Relaxed surfaces of NaIrO3 (Cmcm)

Miller indices refer to the conventional cell with roughly a = 3.0 Å, b = 10.4 Å, c = 7.2 Å. A slab's termination, or an adsorbate's site, needn't be the most stable one. Unless it was free, the lattice is the bulk crystal's, which may come from another functional.

A (010) slab (8 Ir, 8 Na and 24 O atoms), relaxed in r2SCAN:
40
Lattice="6.1305 0 0 0 7.1628 0 0 0 25.0288" pbc="T T F"
Na 3.05 1.791 7.798
Na 1.494 5.372 7.773
O 1.549 0.319 8.738
O 1.549 3.262 8.739
O 4.579 0.419 8.82
O 4.579 3.162 8.82
O 3.111 5.372 9.27
O 6.075 5.372 9.303
Ir 6.119 0.007 9.953
Ir 3.07 3.598 9.995
Ir 6.119 3.574 9.953
Ir 3.07 7.146 9.995
O 0.053 1.791 10.665
O 3.011 1.791 10.67
O 1.514 3.994 11.145
O 1.514 6.75 11.145
O 4.612 3.952 11.175
O 4.612 6.792 11.174
Na 1.53 1.789 12.493
Na 4.6 1.79 12.485
Na 3.068 5.37 12.536
Na 6.129 5.372 12.544
O 3.084 0.413 13.884
O 6.117 0.371 13.854
O 3.084 3.168 13.884
O 6.116 3.21 13.855
O 1.588 5.372 14.358
O 4.545 5.372 14.364
Ir 1.529 0.016 15.034
Ir 1.528 3.565 15.034
Ir 4.61 3.588 15.076
Ir 4.61 7.156 15.075
O 4.654 1.791 15.726
O 1.488 1.791 15.758
O 0.019 4.001 16.209
O 0.02 6.743 16.209
O 3.049 3.9 16.291
O 3.05 6.844 16.29
Na 1.548 5.372 17.23
Na 3.104 1.79 17.255

A (010) slab with O added as an adsorbate (8 Ir, 8 Na and 25 O atoms, net moment 0.1 μB), relaxed in r2SCAN with the first 22 atoms held:
41
Lattice="6.1305 0 0 0 7.1628 0 0 0 25.0288" pbc="T T F"
Na 3.05 1.791 6.548
Na 1.494 5.372 6.523
O 1.549 0.319 7.488
O 1.549 3.262 7.489
O 4.579 0.419 7.57
O 4.579 3.162 7.57
O 3.111 5.372 8.02
O 6.075 5.372 8.053
Ir 6.119 0.007 8.703
Ir 3.07 3.598 8.745
Ir 6.119 3.574 8.703
Ir 3.07 7.146 8.745
O 0.053 1.791 9.415
O 3.011 1.791 9.42
O 1.514 3.994 9.895
O 4.612 3.952 9.925
O 1.514 6.75 9.895
O 4.612 6.792 9.924
Na 1.53 1.789 11.243
Na 4.6 1.79 11.235
Na 3.068 5.37 11.286
Na 6.129 5.372 11.294
O 3.067 0.396 12.628
O 6.104 0.412 12.628
O 0 3.207 12.596
O 3.088 3.185 12.631
O 1.538 5.383 13.09
O 4.591 5.378 13.093
Ir 1.513 0.014 13.792
Ir 1.52 3.569 13.787
Ir 4.64 3.581 13.822
Ir 4.587 7.155 13.826
O 1.549 1.792 14.514
O 4.591 1.788 14.49
O 0.022 3.999 14.946
O 3.07 3.96 14.994
O 0 6.757 14.965
O 3.026 6.781 15.01
Na 3.117 1.613 16.164
Na 1.35 5.385 16.171
O 3.017 3.846 16.391

A (010) slab with O added as an adsorbate (8 Ir, 8 Na and 25 O atoms, net moment 0.6 μB), relaxed in r2SCAN with the first 22 atoms held:
41
Lattice="6.1305 0 0 0 7.1628 0 0 0 25.0288" pbc="T T F"
Na 3.05 1.791 6.548
Na 1.494 5.372 6.523
O 1.549 0.319 7.488
O 1.549 3.262 7.489
O 4.579 0.419 7.57
O 4.579 3.162 7.57
O 3.111 5.372 8.02
O 6.075 5.372 8.053
Ir 6.119 0.007 8.703
Ir 3.07 3.598 8.745
Ir 6.119 3.574 8.703
Ir 3.07 7.146 8.745
O 0.053 1.791 9.415
O 3.011 1.791 9.42
O 1.514 3.994 9.895
O 4.612 3.952 9.925
O 1.514 6.75 9.895
O 4.612 6.792 9.924
Na 1.53 1.789 11.243
Na 4.6 1.79 11.235
Na 3.068 5.37 11.286
Na 6.129 5.372 11.294
O 3.066 0.37 12.582
O 6.108 0.37 12.616
O 3.092 3.164 12.633
O 6.126 3.199 12.616
O 1.577 5.352 13.109
O 4.553 5.356 13.109
Ir 1.539 0.004 13.774
Ir 1.54 3.556 13.793
Ir 4.619 3.583 13.833
Ir 4.566 7.157 13.812
O 1.514 1.783 14.502
O 4.634 1.794 14.474
O 3.06 3.897 15.038
O 0.036 4.021 14.957
O 3.044 6.81 15.005
O 6.127 6.812 14.998
Na 3.108 1.719 16.073
Na 1.646 5.326 16.124
O 0.051 6.999 16.344

A (010) slab with O added as an adsorbate (8 Ir, 8 Na and 25 O atoms, net moment 0.7 μB), relaxed in r2SCAN with the first 22 atoms held:
41
Lattice="6.1305 0 0 0 7.1628 0 0 0 25.0288" pbc="T T F"
Na 3.05 1.791 6.548
Na 1.494 5.372 6.523
O 1.549 0.319 7.488
O 1.549 3.262 7.489
O 4.579 0.419 7.57
O 4.579 3.162 7.57
O 3.111 5.372 8.02
O 6.075 5.372 8.053
Ir 6.119 0.007 8.703
Ir 3.07 3.598 8.745
Ir 6.119 3.574 8.703
Ir 3.07 7.146 8.745
O 0.053 1.791 9.415
O 3.011 1.791 9.42
O 1.514 3.994 9.895
O 4.612 3.952 9.925
O 1.514 6.75 9.895
O 4.612 6.792 9.924
Na 1.53 1.789 11.243
Na 4.6 1.79 11.235
Na 3.068 5.37 11.286
Na 6.129 5.372 11.294
O 0.012 3.187 12.499
O 3.036 0.392 12.608
O 6.086 0.389 12.594
O 3.111 3.198 12.703
O 1.583 5.346 13.148
O 4.59 5.39 13.099
Ir 4.553 0.023 13.807
Ir 1.529 3.527 13.826
Ir 4.717 3.635 13.846
Ir 1.475 7.144 13.762
O 1.486 1.748 14.504
O 4.624 1.81 14.471
O 6.08 6.768 14.946
O 0.078 4.014 14.954
O 2.997 6.823 15.018
O 3.846 4.124 15.489
O 2.472 3.843 15.557
Na 3.107 1.701 16.049
Na 1.26 5.562 16.167

A (010) slab with O2H added as an adsorbate (1 H, 8 Ir, 8 Na and 26 O atoms, net moment 2.4 μB), relaxed in r2SCAN with the first 22 atoms held:
43
Lattice="6.1305 0 0 0 7.1628 0 0 0 25.0288" pbc="T T F"
Na 3.05 1.791 6.548
Na 1.494 5.372 6.523
O 1.549 0.319 7.488
O 1.549 3.262 7.489
O 4.579 0.419 7.57
O 4.579 3.162 7.57
O 3.111 5.372 8.02
O 6.075 5.372 8.053
Ir 6.119 0.007 8.703
Ir 3.07 3.598 8.745
Ir 6.119 3.574 8.703
Ir 3.07 7.146 8.745
O 0.053 1.791 9.415
O 3.011 1.791 9.42
O 1.514 3.994 9.895
O 4.612 3.952 9.925
O 1.514 6.75 9.895
O 4.612 6.792 9.924
Na 1.53 1.789 11.243
Na 4.6 1.79 11.235
Na 3.068 5.37 11.286
Na 6.129 5.372 11.294
O 3.081 0.367 12.559
O 6.107 0.385 12.609
O 3.089 3.148 12.65
O 6.116 3.183 12.63
O 1.552 5.353 13.098
O 4.585 5.352 13.139
Ir 1.541 0.019 13.751
Ir 4.566 0.004 13.781
Ir 1.531 3.568 13.802
Ir 4.614 3.574 13.845
O 1.487 1.78 14.492
O 4.633 1.77 14.54
O 3.046 3.911 15.032
O 0.029 3.983 14.977
O 3.037 6.811 14.957
O 0.006 6.824 15.122
H 0.021 0.473 15.661
Na 3.044 1.753 16.144
Na 1.578 5.367 16.153
O 1.103 1.082 17.481
O 1.762 0.031 17.754

A (010) slab with O2H added as an adsorbate (1 H, 8 Ir, 8 Na and 26 O atoms, net moment 2.3 μB), relaxed in r2SCAN with the first 22 atoms held:
43
Lattice="6.1305 0 0 0 7.1628 0 0 0 25.0288" pbc="T T F"
Na 3.05 1.791 6.548
Na 1.494 5.372 6.523
O 1.549 0.319 7.488
O 1.549 3.262 7.489
O 4.579 0.419 7.57
O 4.579 3.162 7.57
O 3.111 5.372 8.02
O 6.075 5.372 8.053
Ir 6.119 0.007 8.703
Ir 3.07 3.598 8.745
Ir 6.119 3.574 8.703
Ir 3.07 7.146 8.745
O 0.053 1.791 9.415
O 3.011 1.791 9.42
O 1.514 3.994 9.895
O 4.612 3.952 9.925
O 1.514 6.75 9.895
O 4.612 6.792 9.924
Na 1.53 1.789 11.243
Na 4.6 1.79 11.235
Na 3.068 5.37 11.286
Na 6.129 5.372 11.294
O 6.116 0.395 12.629
O 3.075 3.21 12.56
O 6.1 3.192 12.611
O 3.088 0.439 12.652
O 1.555 5.386 13.099
O 4.58 5.388 13.14
Ir 1.531 0.01 13.799
Ir 4.614 0.005 13.843
Ir 1.531 3.557 13.753
Ir 4.556 3.577 13.782
O 1.471 1.796 14.512
O 4.641 1.809 14.543
O 3.026 3.92 14.964
O 0.028 6.753 14.976
O 3.047 6.831 15.03
O 0.002 3.883 15.143
H 6.126 3.011 15.574
Na 3.052 1.807 16.123
Na 1.578 5.376 16.14
O 1.947 2.781 18.002
O 1.649 3.993 18.126
